Relaxed structures from a DFT study of SiH3F adsorbed on Si-terminated Mo5Si3(110)

They can include metastable forms and reference structures, such as a clean host or a free molecule. Learned potentials proposed many of the starting structures, and made any amorphous part.

A slab (FH3Mo30Si25), relaxed in rev-vdW-DF2 with the first 21 atoms held:
59
Lattice="10.0396 0 0 -0.743 10.012 0 0 0 22.5" pbc="T T F"
Si 9.141 0.834 6
Si 7.344 2.503 6
Si 5.547 4.172 6
Si 3.75 5.84 6
Si 1.953 7.509 6
Si 0.156 9.178 6
Mo 6.842 0.161 7.01
Mo 1.4 1.508 7.01
Mo 3.248 3.498 7.01
Mo 7.846 4.845 7.01
Mo -0.346 6.835 7.01
Mo 4.251 8.183 7.01
Si 4.121 0.834 7.129
Si 0.527 4.172 7.129
Si 6.973 7.509 7.129
Mo 8.93 2.409 8.058
Mo 5.758 2.597 8.058
Mo 5.335 5.746 8.058
Mo 2.164 5.935 8.058
Mo 1.741 9.083 8.058
Mo 8.61 9.272 8.058
Mo 5.004 0.012 9.415
Si 0.789 0.845 9.397
Si 7.472 0.829 9.374
Si 3.857 4.165 9.397
Si 7.215 4.176 9.373
Mo -0.355 4.993 9.415
Mo 7.859 6.691 9.425
Si 0.287 7.509 9.376
Si 3.621 7.509 9.378
Mo 6.088 8.325 9.425
Mo 3.242 1.663 9.464
Mo 1.411 3.343 9.464
Mo 8.945 2.411 10.729
Mo 5.737 2.594 10.731
Mo 5.338 5.748 10.713
Mo 2.181 5.899 10.743
Mo 1.724 9.125 10.743
Mo 8.61 9.271 10.714
Mo 6.803 0.145 11.716
Mo 7.887 4.859 11.712
Mo -0.347 6.805 11.717
Mo 4.254 8.21 11.721
Si 4.138 0.806 11.809
Si 0.513 4.196 11.805
Si 6.973 7.508 11.828
Mo 1.337 1.492 11.947
Mo 3.315 3.517 11.941
Si 7.346 2.502 12.727
Si 1.953 7.51 12.729
Si 9.051 0.765 12.77
Si 5.641 4.239 12.768
Si 3.785 5.908 12.798
Si 0.122 9.102 12.797
H 0.829 1.708 13.634
H 3.718 3.295 13.677
Si 2.352 2.415 14.057
H 3.039 1.468 14.982
F 1.591 3.454 15.045

A slab (FH3Mo30Si25), relaxed in rev-vdW-DF2 with the first 21 atoms held:
59
Lattice="10.0396 0 0 -0.743 10.012 0 0 0 22.5" pbc="T T F"
Si 9.141 0.834 6
Si 7.344 2.503 6
Si 5.547 4.172 6
Si 3.75 5.84 6
Si 1.953 7.509 6
Si 0.156 9.178 6
Mo 6.842 0.161 7.01
Mo 1.4 1.508 7.01
Mo 3.248 3.498 7.01
Mo 7.846 4.845 7.01
Mo -0.346 6.835 7.01
Mo 4.251 8.183 7.01
Si 4.121 0.834 7.129
Si 0.527 4.172 7.129
Si 6.973 7.509 7.129
Mo 8.93 2.409 8.058
Mo 5.758 2.597 8.058
Mo 5.335 5.746 8.058
Mo 2.164 5.935 8.058
Mo 1.741 9.083 8.058
Mo 8.61 9.272 8.058
Mo 5.008 0.02 9.431
Si 0.779 0.836 9.38
Si 7.466 0.838 9.376
Mo 3.242 1.659 9.432
Mo 1.411 3.354 9.425
Si 3.873 4.174 9.375
Si 7.233 4.187 9.398
Mo -0.355 4.994 9.445
Mo 7.858 6.691 9.442
Si 0.28 7.512 9.378
Si 3.625 7.512 9.379
Mo 6.09 8.33 9.419
Mo 8.93 2.43 10.726
Mo 5.76 2.605 10.731
Mo 5.355 5.744 10.724
Mo 2.146 5.92 10.737
Mo 1.768 9.11 10.72
Mo 8.596 9.258 10.735
Mo 6.834 0.127 11.724
Mo 1.405 1.527 11.735
Mo 3.221 3.485 11.726
Mo -0.298 6.887 11.742
Mo 4.269 8.194 11.73
Si 4.127 0.841 11.843
Si 0.527 4.165 11.819
Si 6.968 7.5 11.807
Mo 7.837 4.856 11.966
Si 9.148 0.846 12.744
Si 3.773 5.852 12.74
Si 7.333 2.443 12.761
Si 5.497 4.153 12.777
Si 1.972 7.527 12.775
Si 0.177 9.201 12.765
H 8.568 4.806 13.564
Si 7.416 5.78 14.422
H 6.189 6.65 14.441
F 8.611 6.792 14.899
H 7.286 4.764 15.509
